Relaxed structures: Pnma SnSe(100) on Pnma CuSbS2(001)

6 cells of SnSe(100) on 5 of CuSbS2(001), with [01-2] along [120]; the film is strained by +4.7% and −4.3% in the plane and +0.2% along its normal. The learned potential PET-MAD placed the film on the substrate, for up to three pairs of terminations. DFT then relaxed up to 6 Å on each side of the interface, with the rest of the substrate held and the rest of the film rigid, and the same atoms of each slab alone.

The interface (40 Cu, 80 S, 40 Sb, 48 Se and 48 Sn atoms), relaxed in r2SCAN+rVV10:
256
Lattice="-7.5376 6.0424 0 -3.7688 -12.0849 0 0 0 64" pbc="T T F"
Sb -6.59 -7.59 6.992
Sb -2.821 -7.59 6.992
Sb -6.59 -1.548 6.992
Sb -2.821 -1.548 6.992
Sb -6.59 4.495 6.992
S -10.359 -5.261 7.371
S -6.591 -5.261 7.371
S -2.822 -5.261 7.371
S -6.591 0.781 7.371
S -2.822 0.781 7.371
Cu -4.704 -10.59 8.439
Cu -8.473 -4.547 8.439
Cu -4.704 -4.547 8.439
Cu -8.473 1.495 8.439
Cu -4.704 1.495 8.439
S -4.707 -8.328 8.568
S -8.476 -2.286 8.568
S -4.707 -2.286 8.568
S -0.938 -2.286 8.568
S -4.707 3.757 8.568
S -4.715 -11.32 10.604
S -8.484 -5.277 10.604
S -4.715 -5.277 10.604
S -8.484 0.765 10.604
S -4.715 0.765 10.604
Cu -8.481 -7.557 10.703
Cu -4.712 -7.557 10.703
Cu -8.481 -1.514 10.703
Cu -4.712 -1.514 10.703
Cu -0.943 -1.514 10.703
S -6.595 -8.311 11.762
S -2.827 -8.311 11.762
S -6.595 -2.269 11.762
S -2.827 -2.269 11.762
S -6.595 3.773 11.762
Sb -10.364 -4.672 12.246
Sb -6.595 -4.672 12.246
Sb -2.827 -4.672 12.246
Sb -6.595 1.37 12.246
Sb -2.827 1.37 12.246
Sb -8.48 -7.413 14.079
Sb -4.711 -7.413 14.079
Sb -8.48 -1.37 14.079
Sb -4.711 -1.37 14.079
Sb -0.942 -1.37 14.079
S -4.711 -9.816 14.563
S -8.48 -3.774 14.563
S -4.711 -3.774 14.563
S -8.48 2.269 14.563
S -4.711 2.269 14.563
Cu -10.364 -4.528 15.647
Cu -6.595 -4.528 15.647
Cu -2.827 -4.528 15.647
Cu -6.595 1.515 15.647
Cu -2.827 1.515 15.647
S -6.595 -6.801 15.733
S -2.827 -6.801 15.733
S -6.595 -0.758 15.733
S -2.827 -0.758 15.733
S -6.595 5.284 15.733
S -10.364 -3.78 17.8
S -6.595 -3.78 17.8
S -2.827 -3.78 17.8
S -6.595 2.263 17.8
S -2.827 2.263 17.8
Cu -6.595 -7.549 17.886
Cu -2.827 -7.549 17.886
Cu -6.595 -1.506 17.886
Cu -2.827 -1.506 17.886
Cu -6.595 4.536 17.886
S -8.48 -6.795 18.969
S -4.711 -6.795 18.969
S -8.48 -0.752 18.969
S -4.711 -0.752 18.969
S -0.942 -0.752 18.969
Sb -4.711 -10.434 19.454
Sb -8.48 -4.391 19.454
Sb -4.711 -4.391 19.454
Sb -8.48 1.651 19.454
Sb -4.711 1.651 19.454
Sb -6.595 -7.694 21.287
Sb -2.827 -7.694 21.287
Sb -6.595 -1.651 21.287
Sb -2.827 -1.651 21.287
Sb -6.595 4.391 21.287
S -10.364 -5.29 21.771
S -6.595 -5.29 21.771
S -2.827 -5.29 21.771
S -6.595 0.752 21.771
S -2.827 0.752 21.771
Cu -4.711 -10.579 22.854
S -8.48 -8.305 22.941
S -4.711 -8.305 22.941
Cu -8.48 -4.536 22.854
Cu -4.711 -4.536 22.854
S -8.48 -2.263 22.941
S -4.711 -2.263 22.941
S -0.942 -2.263 22.941
Cu -8.48 1.506 22.854
Cu -4.711 1.506 22.854
S -4.711 -11.327 25.007
S -8.48 -5.284 25.007
S -4.711 -5.284 25.007
S -8.48 0.758 25.007
S -4.711 0.758 25.007
Cu -8.48 -7.557 25.093
Cu -4.711 -7.557 25.093
Cu -8.48 -1.515 25.093
Cu -4.711 -1.515 25.093
Cu -0.942 -1.515 25.093
S -6.595 -8.311 26.177
S -2.827 -8.311 26.177
S -6.595 -2.269 26.177
S -2.827 -2.269 26.177
S -6.595 3.773 26.177
Sb -10.364 -4.672 26.661
Sb -6.595 -4.672 26.661
Sb -2.827 -4.672 26.661
Sb -6.595 1.37 26.661
Sb -2.827 1.37 26.661
Sb -8.48 -7.413 28.494
Sb -4.711 -7.413 28.494
Sb -8.48 -1.37 28.494
Sb -4.711 -1.37 28.494
Sb -0.942 -1.37 28.494
S -4.711 -9.816 28.979
S -8.48 -3.774 28.979
S -4.711 -3.774 28.979
S -8.48 2.269 28.979
S -4.711 2.269 28.979
Cu -2.827 1.494 30.032
S -6.593 -6.796 30.138
S -2.826 -6.804 30.147
Cu -10.364 -4.522 30.082
Cu -6.595 -4.52 30.082
Cu -2.825 -4.525 30.086
S -6.593 -0.761 30.141
Cu -6.596 1.516 30.07
S -6.598 5.285 30.147
S -2.821 -0.775 30.152
S -6.625 -9.758 32.124
S -10.374 -3.724 32.204
S -6.631 -3.748 32.216
S -2.812 -3.734 32.209
S -6.629 2.322 32.185
Cu -6.592 -7.504 32.308
Cu -2.816 -7.506 32.322
Cu -6.596 -1.492 32.294
Cu -2.79 -1.477 32.336
Cu -6.613 4.581 32.314
S -4.71 -0.774 33.335
S -8.482 -6.845 33.376
S -4.708 -6.807 33.37
S -8.457 -0.789 33.371
S -0.929 -0.733 33.416
Sb -4.755 -10.449 33.736
Sb -4.716 1.585 33.697
Sb -8.504 -4.506 33.798
Sb -4.742 -4.467 33.792
Sb -8.488 1.555 33.785
Sn -0.809 -1.873 36.625
Sn -7.7 -8.873 36.706
Sn -2.125 -5.981 36.742
Sn -6.6 -4.939 36.729
Sn -5.199 -0.96 36.706
Sn -3.359 -9.932 36.767
Se -6.312 1.68 36.914
Se -4.52 -7.401 37.029
Se -3.201 -3.353 36.969
Se -7.657 -2.367 36.992
Se -1.983 0.68 36.992
Se -8.937 -6.372 37.072
Se -7.314 -8.889 39.413
Se -6.021 -4.858 39.37
Se -10.448 -3.85 39.438
Se -4.799 -0.84 39.445
Se -9.162 0.17 39.411
Se -7.946 4.201 39.382
Sn -6.797 1.682 39.633
Sn -4.939 -7.41 39.736
Sn -3.652 -3.353 39.677
Sn -8.053 -2.367 39.708
Sn -2.438 0.643 39.712
Sn -9.37 -6.414 39.778
Sn -4.605 -9.622 42.451
Sn -3.348 -5.594 42.451
Sn -7.745 -4.587 42.451
Sn -2.092 -1.566 42.451
Sn -6.489 -0.559 42.451
Sn -5.233 3.47 42.451
Se -6.656 -7.114 42.787
Se -11.053 -6.107 42.787
Se -5.4 -3.086 42.787
Se -9.797 -2.079 42.787
Se -4.144 0.942 42.787
Se -8.541 1.95 42.787
Se -5.087 -9.635 45.172
Se -3.83 -5.607 45.172
Se -8.227 -4.6 45.172
Se -2.574 -1.578 45.172
Se -6.971 -0.571 45.172
Se -5.715 3.457 45.172
Sn -6.179 -7.112 45.508
Sn -10.576 -6.105 45.508
Sn -4.923 -3.084 45.508
Sn -9.32 -2.077 45.508
Sn -3.666 0.945 45.508
Sn -8.063 1.952 45.508
Sn -3.475 -9.95 48.204
Sn -2.219 -5.921 48.204
Sn -6.616 -4.914 48.204
Sn -0.963 -1.893 48.204
Sn -5.36 -0.886 48.204
Sn -4.104 3.142 48.204
Se -4.561 -7.414 48.543
Se -8.958 -6.407 48.543
Se -3.304 -3.386 48.543
Se -7.701 -2.379 48.543
Se -2.048 0.643 48.543
Se -6.445 1.65 48.543
Se -7.386 -8.923 50.926
Se -6.13 -4.895 50.926
Se -10.527 -3.888 50.926
Se -4.874 -0.867 50.926
Se -9.271 0.141 50.926
Se -8.015 4.169 50.926
Sn -5.044 -7.424 51.266
Sn -9.441 -6.417 51.266
Sn -3.788 -3.396 51.266
Sn -8.185 -2.389 51.266
Sn -2.532 0.632 51.266
Sn -6.929 1.639 51.266
Sn -4.717 -9.695 54.005
Sn -3.461 -5.667 54.005
Sn -7.858 -4.66 54.005
Sn -2.205 -1.639 54.005
Sn -6.602 -0.632 54.005
Sn -5.345 3.397 54.005
Se -6.746 -7.185 54.315
Se -5.49 -3.157 54.315
Se -9.887 -2.15 54.315
Se -4.233 0.871 54.315
Se -8.63 1.878 54.315
Se -7.374 5.907 54.315
Se -5.17 -9.703 56.698
Se -3.914 -5.675 56.698
Se -8.311 -4.668 56.698
Se -2.657 -1.646 56.698
Se -7.054 -0.639 56.698
Se -5.798 3.389 56.698
Sn -6.284 -7.158 57.008
Sn -10.681 -6.151 57.008
Sn -5.028 -3.129 57.008
Sn -9.425 -2.122 57.008
Sn -3.772 0.899 57.008
Sn -8.168 1.906 57.008

The strained slab of Pnma SnSe(100) alone (48 Se and 48 Sn atoms), relaxed in r2SCAN+rVV10:
96
Lattice="-7.5376 6.0424 0 -3.7688 -12.0849 0 0 0 33.6" pbc="T T F"
Sn -3.333 -9.958 6.668
Sn -2.078 -5.93 6.669
Sn -6.474 -4.922 6.669
Sn -0.821 -1.902 6.669
Sn -5.218 -0.894 6.669
Sn -3.962 3.135 6.668
Se -4.447 -7.387 6.966
Se -8.844 -6.379 6.966
Se -3.191 -3.359 6.966
Se -7.587 -2.351 6.966
Se -1.934 0.671 6.966
Se -6.331 1.677 6.966
Se -7.279 -8.901 9.342
Se -6.022 -4.873 9.343
Se -10.419 -3.865 9.342
Se -4.765 -0.844 9.343
Se -9.163 0.163 9.343
Se -7.906 4.191 9.343
Sn -4.907 -7.411 9.66
Sn -9.304 -6.403 9.66
Sn -3.651 -3.382 9.66
Sn -8.047 -2.375 9.66
Sn -2.394 0.646 9.66
Sn -6.791 1.653 9.66
Sn -4.588 -9.655 12.399
Sn -3.332 -5.627 12.399
Sn -7.729 -4.62 12.399
Sn -2.076 -1.598 12.399
Sn -6.472 -0.591 12.399
Sn -5.216 3.437 12.399
Se -6.64 -7.147 12.735
Se -11.037 -6.14 12.735
Se -5.383 -3.119 12.735
Se -9.78 -2.111 12.735
Se -4.127 0.91 12.735
Se -8.524 1.917 12.735
Se -5.07 -9.668 15.12
Se -3.814 -5.639 15.12
Se -8.211 -4.632 15.12
Se -2.558 -1.611 15.12
Se -6.955 -0.604 15.12
Se -5.698 3.424 15.12
Sn -6.162 -7.145 15.456
Sn -10.559 -6.138 15.456
Sn -4.906 -3.116 15.456
Sn -9.303 -2.109 15.456
Sn -3.65 0.912 15.456
Sn -8.047 1.919 15.456
Sn -3.459 -9.982 18.152
Sn -2.203 -5.954 18.152
Sn -6.6 -4.947 18.152
Sn -0.946 -1.926 18.152
Sn -5.343 -0.919 18.152
Sn -4.087 3.11 18.152
Se -4.544 -7.447 18.491
Se -8.941 -6.44 18.491
Se -3.288 -3.418 18.491
Se -7.685 -2.411 18.491
Se -2.032 0.61 18.491
Se -6.429 1.617 18.491
Se -7.37 -8.956 20.873
Se -6.114 -4.928 20.873
Se -10.511 -3.92 20.873
Se -4.857 -0.899 20.873
Se -9.254 0.108 20.873
Se -7.998 4.136 20.873
Sn -5.028 -7.457 21.214
Sn -9.425 -6.45 21.214
Sn -3.771 -3.429 21.214
Sn -8.168 -2.422 21.214
Sn -2.515 0.6 21.214
Sn -6.912 1.607 21.214
Sn -4.701 -9.728 23.952
Sn -3.444 -5.7 23.952
Sn -7.841 -4.693 23.952
Sn -2.188 -1.671 23.952
Sn -6.585 -0.664 23.952
Sn -5.329 3.364 23.952
Se -6.73 -7.218 24.262
Se -5.473 -3.19 24.262
Se -9.87 -2.183 24.262
Se -4.217 0.838 24.262
Se -8.614 1.846 24.262
Se -7.358 5.874 24.262
Se -5.153 -9.736 26.646
Se -3.897 -5.707 26.646
Se -8.294 -4.7 26.646
Se -2.641 -1.679 26.646
Se -7.038 -0.672 26.646
Se -5.782 3.356 26.646
Sn -6.268 -7.19 26.956
Sn -10.665 -6.183 26.956
Sn -5.011 -3.162 26.956
Sn -9.408 -2.155 26.956
Sn -3.755 0.866 26.956
Sn -8.152 1.873 26.956
